Relaxed structures from a DFT study of a Si dangling bond (backed by three C) near the interface of Al2O3 on 4H-SiC(0001)

They can include metastable forms and reference structures, such as a clean host or a free molecule. Learned potentials proposed many of the starting structures, and made any amorphous part.

A periodic cell (Al50C75H3O81Si75, charge +1), relaxed in HSE06:
284
Lattice="11.0974 0 0 -0.4268 11.0892 0 0.2194 0.2714 24.2736" pbc="T T T"
C 8.164 0.791 0.126
C 10.312 3.076 0.229
C 7.301 3.74 0.22
C 4.269 4.432 0.184
C 6.472 6.65 0.23
C 0.424 8.203 0.211
C 5.573 9.621 0.187
C 0.043 0.085 0.293
C 5.161 1.512 0.324
C 3.417 7.51 0.281
C 8.666 8.907 0.255
C 2.575 10.473 0.276
C 2.203 2.331 0.375
C 1.277 5.228 0.366
C 9.447 5.973 0.433
Si 6.471 0.259 0.806
Si 8.593 2.514 0.794
Si 5.594 3.265 0.848
Si 4.726 6.186 0.77
Si 6.881 8.396 0.794
Si 0.446 1.835 0.885
Si 7.718 5.443 0.906
Si 1.69 7.009 0.866
Si 3.908 9.205 0.905
Si 0.861 9.894 0.885
Si 8.987 10.676 0.857
Si 3.477 1.066 0.988
Si 2.622 4.05 1.003
Si 9.901 7.695 0.989
Si 10.693 4.735 1.055
C 6.456 0.294 2.729
C 8.588 2.519 2.731
C 4.723 6.223 2.71
C 6.894 8.436 2.717
C 3.459 1.056 2.835
C 0.479 1.801 2.784
C 5.59 3.267 2.756
C 7.72 5.469 2.793
C 1.737 6.965 2.776
C 9.869 7.704 2.846
C 3.878 9.203 2.782
C 0.902 9.923 2.781
C 9.01 10.666 2.76
C 2.604 4.023 2.853
C 10.707 4.739 2.889
Si 1.743 0.556 3.418
Si 9.857 1.301 3.392
Si 6.879 2.026 3.363
Si 3.901 2.788 3.433
Si 8.983 4.233 3.43
Si 6.005 4.995 3.387
Si 3.034 5.759 3.413
Si 8.147 7.202 3.405
Si 5.173 7.946 3.356
Si 2.175 8.689 3.408
Si 10.287 9.439 3.415
Si 7.303 10.16 3.375
Si 4.332 10.909 3.412
Si 0.898 3.509 3.46
Si 0.049 6.478 3.458
C 1.748 0.557 5.315
C 9.859 1.304 5.302
C 6.87 2.032 5.276
C 3.891 2.78 5.32
C 0.901 3.511 5.343
C 8.995 4.247 5.319
C 6.008 4.999 5.288
C 3.033 5.745 5.31
C 0.047 6.475 5.337
C 8.147 7.213 5.299
C 5.166 7.951 5.27
C 2.178 8.689 5.306
C 10.288 9.441 5.307
C 7.299 10.164 5.28
C 4.316 10.908 5.302
Si 6.45 0.307 5.909
Si 3.463 1.05 5.918
Si 0.469 1.785 5.931
Si 8.565 2.526 5.918
Si 5.603 3.275 5.915
Si 2.613 4.018 5.931
Si 10.707 4.749 5.935
Si 7.716 5.49 5.918
Si 4.741 6.234 5.92
Si 1.754 6.967 5.942
Si 9.854 7.713 5.923
Si 6.867 8.444 5.913
Si 3.89 9.18 5.918
Si 0.899 9.917 5.925
Si 9 10.664 5.911
C 6.439 0.306 7.797
C 3.462 1.05 7.81
C 8.557 2.529 7.814
C 5.603 3.279 7.806
C 2.612 4.017 7.825
C 10.71 4.753 7.825
C 7.726 5.498 7.803
C 4.741 6.235 7.812
C 1.753 6.959 7.829
C 9.857 7.718 7.803
C 6.863 8.447 7.803
C 3.883 9.184 7.816
C 0.904 9.909 7.819
C 8.996 10.667 7.806
C 0.473 1.786 7.85
Si 8.128 0.798 8.436
Si 5.176 1.551 8.423
Si 2.214 2.294 8.416
Si 10.252 3.036 8.401
Si 4.327 4.511 8.44
Si 9.425 6.003 8.439
Si 6.45 6.722 8.45
Si 8.565 8.936 8.436
Si 10.709 11.114 8.408
Si 7.298 3.794 8.453
Si 1.324 5.239 8.46
Si 3.46 7.46 8.453
Si 0.466 8.18 8.45
Si 5.591 9.672 8.456
Si 2.609 10.417 8.451
C 8.108 0.795 10.332
C 5.165 1.564 10.295
C 10.247 3.012 10.317
C 4.32 4.499 10.335
C 9.445 6.016 10.309
C 6.456 6.719 10.331
C 3.45 7.456 10.349
C 0.474 8.175 10.342
C 8.567 8.95 10.313
C 10.72 11.122 10.342
C 2.195 2.294 10.38
C 7.312 3.813 10.366
C 1.32 5.219 10.368
C 5.582 9.668 10.36
C 2.604 10.432 10.356
Si 0.459 1.786 10.511
Si 8.521 2.512 10.903
Si 5.613 3.278 10.927
Si 10.68 4.765 10.944
Si 4.758 6.235 10.943
Si 8.966 10.663 10.916
Si 6.392 0.305 10.979
Si 3.494 1.058 10.969
Si 2.623 4.035 10.961
Si 7.771 5.562 11.034
Si 1.751 6.938 10.972
Si 9.848 7.735 10.96
Si 6.865 8.432 10.997
Si 3.88 9.174 10.958
Si 0.921 9.874 10.966
H 4.73 6.205 12.433
O 10.543 4.676 12.516
O 9.071 10.74 12.537
O 6.181 0.367 12.609
O 3.631 1.157 12.635
O 8.418 2.464 12.554
O 5.606 3.195 12.595
O 2.783 4.02 12.632
O 1.837 6.883 12.629
O 9.744 7.9 12.61
O 6.906 8.308 12.592
O 3.77 9.271 12.604
O 0.894 9.671 12.599
O 7.963 5.742 12.651
Al 4.257 10.828 13.487
Al 4.027 2.901 13.568
Al 8.099 7.428 13.55
Al 6.904 2.344 13.749
Al 9.378 4.03 13.659
Al 2.012 8.473 13.693
Al 10.183 9.397 13.708
Al 9.575 0.986 13.778
O 10.421 2.543 13.991
Al 2.572 5.411 13.951
O 10.504 11.082 14.396
O 7.974 1.014 14.605
O 5.147 1.934 14.631
O 7.764 3.74 14.584
O 8.694 8.906 14.612
O 2.722 10.124 14.597
O 3.949 4.382 14.733
O 2.884 7.07 14.728
O 0.481 8.739 14.782
O 2.045 1.662 14.862
O 1.283 4.529 14.947
Al 1.109 11.039 14.894
Al 0.722 2.781 15.034
O 9.8 5.119 15.064
O 5.155 10.46 15.136
O 7.678 6.796 15.234
Al 7.985 5.111 15.723
Al 6.69 11.172 15.785
Al 0.163 5.456 15.987
Al 3.827 9.608 16.072
Al 8.16 8.372 16.223
Al 4.752 1.371 16.25
Al 4.459 4.385 16.424
Al 2.847 7.155 16.49
O 10.934 2.374 16.586
O 0.983 6.869 16.625
Al 0.382 8.599 16.618
O 0.587 10.682 16.625
O 6.248 4.361 16.752
O 4.531 8.003 16.824
O 2.309 8.875 16.844
O 6.412 1.377 16.889
O 7.371 10.004 16.897
O 3.474 11.116 17.018
O 4.062 2.767 17.137
O 9.712 8.447 17.151
O 8.91 5.07 17.321
O 3.266 5.526 17.264
Al 0.235 0.962 17.581
O 0.373 4.671 17.632
Al 6.857 2.938 17.706
Al 10.046 3.561 17.738
O 7.293 7.441 17.704
Al 1.922 10.442 17.856
O 8.541 2.628 18.095
Al 5.633 7.778 18.205
O 1.857 1.1 18.374
Al 1.895 5.159 18.419
Al 8.645 6.478 18.362
O 9.659 11.207 18.536
Al 3.29 2.11 18.584
O 0.583 9.057 18.62
Al 7.128 10.305 18.684
O 5.547 9.478 18.888
Al 9.899 9.074 18.978
O 10.669 2.571 19.191
O 2.391 3.55 19.213
O 2.701 9.987 19.344
Al 9.154 1.444 19.395
O 6.164 3.459 19.363
O 9.819 7.241 19.425
O 7.379 0.807 19.542
O 4.608 1.182 19.483
O 5.361 6.459 19.515
O 8.191 9.298 19.616
O 1.698 6.425 19.681
Al 4.31 10.46 19.68
O 8.132 5.513 19.766
Al 1.781 8.418 19.841
Al 6.476 5.117 19.949
Al 1.02 2.829 20.115
Al 5.913 2.053 20.464
O 3.373 8.122 20.619
Al 9.427 6.292 20.927
O 10.205 9.698 20.968
O 1.519 1.363 21.053
Al 4.426 6.886 21.061
O 9.618 1.162 21.198
O 0.669 4.17 21.19
Al 1.502 5.805 21.426
Al 8.513 9.186 21.415
O 4.505 10.321 21.444
Al 11.152 0.262 21.502
O 1.366 9.091 21.525
O 4.417 2.553 21.614
O 3.42 5.468 21.61
O 11.023 6.841 21.735
O 8.279 7.398 21.719
O 7.202 2.338 21.793
O 6.444 5.145 21.785
O 5.723 7.873 21.86
O 9.243 4.694 22.02
Al 3.023 9.326 22.049
O 7.263 10.359 21.972
Al 2.984 1.44 22.139
Al 8.257 0.942 22.379
Al 7.654 3.957 22.524
Al -0.013 8.526 22.527
Al 5.747 9.592 22.494
Al 3.938 4.064 22.625
Al 6.882 6.784 22.574
Al 10.835 4.211 22.739
O 3.529 8.058 23.146
O 9.353 9.144 23.133
O 2.755 10.961 23.052
O 0.374 0.354 23.155
O 2.608 2.812 23.195
O 1.222 5.256 23.227
H 5.354 1.78 23.504
H 9.719 6.29 23.618

A periodic cell (Al50C75H3O81Si75, net moment 1 μB), relaxed in HSE06:
284
Lattice="11.0974 0 0 -0.4268 11.0892 0 0.2194 0.2714 24.2736" pbc="T T T"
C 8.165 0.789 0.124
C 10.314 3.074 0.225
C 7.302 3.738 0.216
C 4.27 4.431 0.182
C 6.473 6.648 0.228
C 0.424 8.201 0.208
C 5.574 9.619 0.185
C 0.044 0.083 0.289
C 5.162 1.51 0.321
C 3.418 7.509 0.279
C 8.666 8.905 0.254
C 2.576 10.472 0.274
C 2.204 2.329 0.372
C 1.279 5.228 0.366
C 9.448 5.971 0.429
Si 6.472 0.258 0.808
Si 8.594 2.513 0.795
Si 5.595 3.263 0.849
Si 4.727 6.184 0.772
Si 6.882 8.394 0.796
Si 0.448 1.833 0.884
Si 7.719 5.441 0.907
Si 1.691 7.008 0.868
Si 3.908 9.203 0.907
Si 0.862 9.892 0.886
Si 8.988 10.673 0.858
Si 3.478 1.065 0.988
Si 2.623 4.048 1.004
Si 9.902 7.693 0.991
Si 10.694 4.733 1.056
C 6.458 0.291 2.727
C 8.589 2.516 2.726
C 4.724 6.22 2.708
C 6.895 8.433 2.715
C 3.462 1.053 2.831
C 0.48 1.798 2.779
C 5.592 3.264 2.753
C 2.606 4.02 2.849
C 7.721 5.465 2.791
C 1.739 6.962 2.775
C 9.871 7.701 2.844
C 3.879 9.2 2.78
C 0.904 9.92 2.777
C 9.012 10.662 2.756
C 10.708 4.736 2.886
Si 1.745 0.553 3.419
Si 9.858 1.298 3.394
Si 6.882 2.023 3.366
Si 3.902 2.785 3.437
Si 8.986 4.229 3.433
Si 6.007 4.992 3.389
Si 3.036 5.755 3.417
Si 8.149 7.199 3.408
Si 5.175 7.943 3.359
Si 2.176 8.686 3.412
Si 10.289 9.436 3.418
Si 7.306 10.157 3.378
Si 4.333 10.906 3.416
Si 0.9 3.506 3.462
Si 0.05 6.474 3.461
C 1.75 0.553 5.307
C 9.861 1.299 5.294
C 6.873 2.028 5.274
C 3.893 2.776 5.319
C 0.903 3.506 5.336
C 8.998 4.242 5.318
C 6.011 4.994 5.287
C 3.035 5.739 5.309
C 0.049 6.47 5.336
C 8.149 7.208 5.298
C 5.168 7.946 5.269
C 2.179 8.684 5.305
C 10.29 9.437 5.305
C 7.302 10.16 5.278
C 4.318 10.905 5.301
Si 6.452 0.303 5.913
Si 3.46 1.046 5.928
Si 0.471 1.781 5.937
Si 8.571 2.519 5.926
Si 5.605 3.268 5.919
Si 2.611 4.009 5.94
Si 10.711 4.74 5.944
Si 7.72 5.484 5.922
Si 4.742 6.228 5.923
Si 1.756 6.962 5.945
Si 9.858 7.708 5.926
Si 6.87 8.44 5.916
Si 3.89 9.177 5.921
Si 0.901 9.916 5.932
Si 9.004 10.663 5.918
C 6.441 0.301 7.798
C 3.458 1.048 7.811
C 0.475 1.78 7.821
C 8.567 2.522 7.814
C 5.607 3.273 7.806
C 2.61 4.005 7.826
C 10.714 4.74 7.825
C 7.73 5.491 7.802
C 4.743 6.228 7.812
C 1.755 6.954 7.828
C 9.86 7.711 7.802
C 6.866 8.441 7.802
C 3.885 9.179 7.816
C 0.905 9.909 7.817
C 9.002 10.665 7.804
Si 8.135 0.794 8.438
Si 5.171 1.544 8.424
Si 10.279 3.007 8.433
Si 4.323 4.5 8.439
Si 9.434 5.992 8.44
Si 8.572 8.936 8.435
Si 10.719 11.138 8.437
Si 2.184 2.279 8.454
Si 7.309 3.783 8.453
Si 1.325 5.229 8.461
Si 6.454 6.715 8.45
Si 3.461 7.455 8.453
Si 0.469 8.182 8.45
Si 5.592 9.667 8.456
Si 2.607 10.417 8.453
C 8.114 0.788 10.334
C 5.171 1.557 10.295
C 10.259 3 10.313
C 4.324 4.493 10.333
C 9.45 6.01 10.309
C 6.459 6.711 10.332
C 3.451 7.449 10.348
C 0.478 8.167 10.343
C 8.566 8.942 10.311
C 10.722 11.118 10.326
C 2.19 2.285 10.374
C 7.317 3.806 10.366
C 1.323 5.21 10.366
C 5.581 9.661 10.36
C 2.605 10.43 10.357
Si 0.454 1.771 10.916
Si 8.547 2.512 10.894
Si 5.62 3.272 10.917
Si 10.679 4.737 10.937
Si 4.759 6.226 10.938
Si 8.99 10.657 10.904
Si 6.399 0.3 10.975
Si 3.486 1.07 10.963
Si 2.623 4.01 10.95
Si 7.778 5.553 11.029
Si 1.749 6.926 10.965
Si 9.851 7.729 10.954
Si 6.868 8.427 10.992
Si 3.874 9.171 10.953
Si 0.905 9.883 10.954
H 4.731 6.202 12.429
O 10.56 4.683 12.518
O 9.066 10.723 12.537
O 6.179 0.352 12.606
O 3.641 1.161 12.639
O 8.433 2.452 12.555
O 5.62 3.197 12.588
O 2.792 4.025 12.63
O 1.839 6.878 12.627
O 9.743 7.902 12.607
O 6.906 8.297 12.59
O 3.758 9.262 12.604
O 0.891 9.676 12.596
O 7.979 5.73 12.654
Al 8.107 7.43 13.544
Al 4.249 10.83 13.47
Al 4.04 2.914 13.552
Al 9.578 1.029 13.731
Al 6.914 2.359 13.745
Al 9.377 4.07 13.656
Al 2.012 8.484 13.671
Al 10.166 9.427 13.684
Al 2.565 5.418 13.931
O 10.375 2.591 14.071
O 10.485 11.107 14.396
O 7.974 1.026 14.595
O 5.155 1.962 14.634
O 7.759 3.763 14.582
O 8.697 8.906 14.611
O 2.721 10.13 14.595
O 3.945 4.394 14.728
O 2.88 7.079 14.723
O 0.478 8.768 14.773
O 2.034 1.655 14.889
Al 1.093 11.033 14.871
Al 0.72 2.785 15.04
O 1.281 4.536 14.951
O 9.788 5.178 15.058
O 5.146 10.482 15.137
O 7.655 6.811 15.234
Al 7.98 5.13 15.715
Al 6.693 11.185 15.772
Al 0.159 5.471 15.977
Al 3.819 9.618 16.063
Al 4.748 1.371 16.237
Al 8.157 8.38 16.215
Al 4.449 4.386 16.415
Al 2.842 7.16 16.48
O 10.95 2.387 16.615
O 0.977 6.884 16.616
Al 0.377 8.614 16.599
O 0.582 10.671 16.619
O 6.234 4.37 16.757
O 4.529 8.01 16.821
O 2.308 8.879 16.846
O 6.407 1.38 16.889
O 7.367 10.013 16.89
O 3.471 11.121 17.024
O 4.056 2.767 17.131
O 9.709 8.457 17.149
O 8.895 5.068 17.318
O 3.258 5.532 17.262
Al 0.234 0.947 17.558
O 0.359 4.693 17.632
Al 6.852 2.945 17.694
Al 10.043 3.567 17.743
O 7.292 7.448 17.707
Al 1.919 10.439 17.854
O 8.534 2.629 18.088
Al 5.63 7.783 18.199
O 1.844 1.095 18.376
Al 1.887 5.163 18.413
Al 8.639 6.478 18.358
O 9.657 11.225 18.535
Al 3.28 2.105 18.571
O 0.581 9.062 18.625
Al 7.127 10.313 18.676
O 5.548 9.482 18.888
Al 9.898 9.068 18.972
O 10.641 2.609 19.223
O 2.381 3.548 19.203
O 2.7 9.988 19.344
Al 9.151 1.457 19.394
O 6.164 3.46 19.36
O 9.815 7.24 19.42
O 7.375 0.811 19.544
O 4.601 1.184 19.482
O 5.36 6.461 19.513
O 8.194 9.307 19.611
O 1.697 6.427 19.681
Al 4.309 10.464 19.675
O 8.13 5.514 19.764
Al 1.78 8.419 19.839
Al 6.474 5.118 19.945
Al 1.013 2.834 20.114
Al 5.915 2.053 20.456
O 3.373 8.122 20.617
Al 9.426 6.293 20.924
O 10.206 9.698 20.967
O 1.515 1.367 21.052
Al 4.427 6.887 21.059
O 9.614 1.158 21.199
O 0.677 4.174 21.195
Al 1.504 5.808 21.426
Al 8.514 9.189 21.411
O 4.506 10.32 21.439
Al 11.15 0.263 21.499
O 1.367 9.089 21.524
O 4.418 2.554 21.612
O 3.422 5.469 21.607
O 11.021 6.843 21.732
O 8.277 7.4 21.712
O 7.203 2.339 21.79
O 6.445 5.147 21.782
O 5.724 7.873 21.858
O 9.244 4.696 22.017
Al 3.024 9.326 22.047
O 7.261 10.358 21.97
Al 2.983 1.442 22.135
Al 8.255 0.941 22.38
Al 7.655 3.958 22.522
Al -0.014 8.528 22.528
Al 5.746 9.592 22.493
Al 3.938 4.064 22.624
Al 6.883 6.784 22.573
Al 10.837 4.217 22.739
O 2.756 10.962 23.047
O 3.53 8.057 23.143
O 9.351 9.141 23.131
O 0.375 0.343 23.15
O 2.608 2.813 23.192
O 1.224 5.262 23.227
H 5.355 1.777 23.502
H 9.719 6.289 23.615

A periodic cell (Al50C75H3O81Si75, charge -1), relaxed in HSE06:
284
Lattice="11.0974 0 0 -0.4268 11.0892 0 0.2194 0.2714 24.2736" pbc="T T T"
C 8.164 0.786 0.124
C 10.314 3.072 0.221
C 7.301 3.736 0.214
C 4.27 4.428 0.181
C 6.473 6.645 0.226
C 0.423 8.198 0.206
C 5.573 9.617 0.184
C 0.044 0.079 0.288
C 5.161 1.507 0.321
C 3.417 7.508 0.279
C 8.665 8.902 0.253
C 2.576 10.47 0.272
C 2.204 2.327 0.371
C 1.279 5.226 0.368
C 9.447 5.968 0.428
Si 6.471 0.254 0.811
Si 8.594 2.51 0.796
Si 4.726 6.181 0.773
Si 6.881 8.39 0.798
Si 0.447 1.829 0.884
Si 5.595 3.259 0.851
Si 7.718 5.438 0.908
Si 1.69 7.006 0.871
Si 3.907 9.201 0.908
Si 0.861 9.889 0.887
Si 8.988 10.67 0.86
Si 3.477 1.062 0.989
Si 2.623 4.045 1.006
Si 9.901 7.69 0.991
Si 10.694 4.73 1.056
C 6.455 0.286 2.727
C 8.587 2.511 2.724
C 4.722 6.215 2.708
C 6.893 8.428 2.714
C 3.46 1.048 2.83
C 0.478 1.793 2.776
C 5.59 3.259 2.753
C 2.605 4.014 2.849
C 7.719 5.46 2.79
C 1.738 6.957 2.774
C 9.869 7.696 2.842
C 3.877 9.196 2.78
C 0.902 9.915 2.776
C 9.009 10.657 2.755
C 10.706 4.731 2.884
Si 1.743 0.548 3.424
Si 9.857 1.292 3.397
Si 6.88 2.018 3.369
Si 3.899 2.779 3.442
Si 8.984 4.224 3.436
Si 6.005 4.986 3.393
Si 3.033 5.748 3.421
Si 8.147 7.194 3.41
Si 5.172 7.938 3.362
Si 2.174 8.681 3.416
Si 10.287 9.431 3.422
Si 7.303 10.152 3.381
Si 4.33 10.902 3.421
Si 0.898 3.499 3.465
Si 0.048 6.469 3.463
C 1.746 0.546 5.306
C 9.858 1.292 5.292
C 6.87 2.021 5.273
C 3.889 2.768 5.32
C 0.899 3.498 5.334
C 8.995 4.235 5.316
C 6.007 4.987 5.286
C 3.031 5.73 5.31
C 0.046 6.463 5.333
C 8.146 7.201 5.297
C 5.164 7.939 5.269
C 2.176 8.677 5.303
C 10.287 9.431 5.304
C 7.297 10.153 5.277
C 4.313 10.899 5.304
Si 6.448 0.296 5.919
Si 3.453 1.04 5.939
Si 0.468 1.773 5.948
Si 8.569 2.511 5.932
Si 5.6 3.26 5.924
Si 10.71 4.732 5.949
Si 7.717 5.476 5.925
Si 4.738 6.22 5.928
Si 1.752 6.955 5.949
Si 9.856 7.702 5.93
Si 6.866 8.432 5.919
Si 3.886 9.17 5.926
Si 0.898 9.91 5.939
Si 9 10.657 5.924
Si 2.605 3.998 5.951
C 6.436 0.292 7.801
C 3.447 1.042 7.818
C 0.469 1.769 7.818
C 8.563 2.512 7.811
C 5.602 3.263 7.806
C 2.602 3.99 7.831
C 10.712 4.732 7.819
C 7.727 5.482 7.8
C 4.738 6.217 7.813
C 1.751 6.945 7.827
C 9.856 7.703 7.8
C 6.861 8.43 7.801
C 3.88 9.17 7.816
C 0.902 9.902 7.813
C 8.996 10.657 7.801
Si 8.134 0.786 8.445
Si 5.161 1.535 8.431
Si 4.313 4.486 8.445
Si 9.434 5.98 8.442
Si 8.569 8.929 8.436
Si 2.16 2.264 8.495
Si 10.281 2.994 8.451
Si 7.307 3.771 8.455
Si 1.321 5.217 8.464
Si 6.451 6.703 8.453
Si 3.455 7.445 8.455
Si 0.466 8.177 8.453
Si 5.587 9.657 8.458
Si 2.6 10.411 8.458
Si 10.715 11.135 8.457
C 8.114 0.78 10.339
C 5.164 1.546 10.299
C 10.257 2.994 10.3
C 4.315 4.48 10.334
C 9.447 6 10.308
C 6.453 6.697 10.335
C 3.446 7.439 10.348
C 0.476 8.155 10.342
C 8.555 8.926 10.306
C 10.712 11.1 10.312
C 2.156 2.265 10.4
C 7.311 3.798 10.362
C 1.32 5.198 10.364
C 5.575 9.648 10.358
C 2.599 10.422 10.36
Si 8.564 2.514 10.881
Si 5.618 3.262 10.912
Si 10.675 4.71 10.93
Si 4.751 6.211 10.936
Si 0.885 9.886 10.944
Si 9.001 10.641 10.9
Si 6.397 0.29 10.972
Si 3.463 1.074 10.969
Si 2.607 3.98 10.952
Si 7.78 5.541 11.026
Si 1.741 6.911 10.962
Si 9.846 7.719 10.951
Si 6.864 8.416 10.99
Si 3.864 9.164 10.95
Si 0.391 1.736 11.179
H 4.725 6.191 12.428
O 8.455 2.476 12.548
O 10.576 4.693 12.516
O 9.052 10.676 12.538
O 6.171 0.318 12.598
O 5.634 3.197 12.585
O 2.8 4.03 12.633
O 1.839 6.868 12.626
O 9.739 7.897 12.603
O 6.9 8.281 12.589
O 3.744 9.25 12.606
O 0.889 9.668 12.589
O 3.65 1.161 12.65
O 7.994 5.717 12.656
Al 4.054 2.924 13.547
Al 8.116 7.435 13.541
Al 4.244 10.827 13.454
Al 9.676 1.113 13.601
Al 9.376 4.133 13.659
Al 2.004 8.49 13.653
Al 10.154 9.457 13.664
Al 6.951 2.384 13.751
Al 2.563 5.429 13.916
O 10.316 2.678 14.196
O 10.492 11.134 14.386
O 8.011 1.046 14.549
O 5.177 1.996 14.64
O 7.755 3.804 14.587
O 8.706 8.904 14.61
O 2.724 10.147 14.594
O 3.947 4.41 14.726
O 2.881 7.092 14.718
O 0.473 8.769 14.76
Al 1.097 11.063 14.843
O 2.042 1.678 14.918
Al 0.724 2.809 15.049
O 1.281 4.563 14.96
O 9.775 5.279 15.045
O 5.147 10.515 15.14
O 7.619 6.837 15.237
Al 7.975 5.164 15.712
Al 6.733 11.208 15.727
Al 0.153 5.504 15.967
Al 3.824 9.633 16.055
Al 4.775 1.363 16.223
Al 8.157 8.393 16.207
Al 4.451 4.387 16.407
Al 2.847 7.169 16.471
O 0.984 6.902 16.623
Al 0.38 8.63 16.574
O 0.592 10.667 16.607
O 10.99 2.404 16.656
O 6.231 4.389 16.767
O 4.536 8.02 16.817
O 2.318 8.889 16.843
O 6.434 1.387 16.877
O 7.373 10.028 16.874
O 3.483 11.129 17.034
O 4.073 2.764 17.127
O 9.713 8.467 17.148
O 8.891 5.073 17.313
O 3.261 5.539 17.261
Al 0.246 0.935 17.537
O 0.347 4.723 17.632
Al 6.861 2.956 17.677
Al 10.052 3.573 17.748
O 7.3 7.46 17.715
Al 1.927 10.437 17.849
O 8.539 2.637 18.085
Al 5.635 7.791 18.192
O 1.845 1.087 18.381
Al 1.885 5.172 18.401
Al 8.646 6.482 18.352
O 9.667 11.243 18.535
Al 3.282 2.101 18.552
O 0.586 9.073 18.628
Al 7.133 10.327 18.658
O 5.558 9.489 18.886
Al 9.904 9.07 18.962
O 2.379 3.548 19.186
O 10.623 2.647 19.258
O 2.708 9.985 19.343
Al 9.159 1.473 19.393
O 6.174 3.463 19.357
O 9.818 7.246 19.419
O 7.377 0.82 19.544
O 4.604 1.187 19.483
O 5.366 6.465 19.51
O 8.202 9.326 19.603
O 1.699 6.429 19.681
Al 4.315 10.469 19.668
O 8.137 5.519 19.761
Al 1.784 8.421 19.835
Al 6.481 5.12 19.937
Al 1.018 2.839 20.11
Al 5.927 2.052 20.444
O 3.375 8.118 20.618
Al 9.429 6.296 20.92
O 10.21 9.697 20.972
O 1.516 1.37 21.053
Al 4.432 6.885 21.053
O 9.614 1.154 21.202
O 0.693 4.177 21.2
Al 1.508 5.812 21.425
Al 8.515 9.194 21.404
O 4.508 10.318 21.436
Al 11.152 0.266 21.497
O 1.371 9.087 21.523
O 4.422 2.555 21.611
O 3.428 5.468 21.606
O 11.021 6.844 21.73
O 8.276 7.404 21.704
O 7.206 2.34 21.789
O 6.452 5.149 21.777
O 5.725 7.872 21.858
O 9.249 4.698 22.015
Al 3.027 9.325 22.044
O 7.261 10.358 21.968
Al 2.989 1.442 22.131
Al 8.255 0.94 22.38
Al 7.659 3.958 22.521
Al -0.015 8.533 22.525
Al 5.746 9.591 22.493
Al 3.94 4.061 22.624
Al 6.886 6.785 22.571
Al 10.843 4.218 22.738
O 2.758 10.961 23.045
O 0.376 0.332 23.149
O 3.53 8.057 23.143
O 9.347 9.137 23.13
O 2.61 2.811 23.191
O 1.227 5.266 23.228
H 5.356 1.774 23.501
H 9.718 6.286 23.614
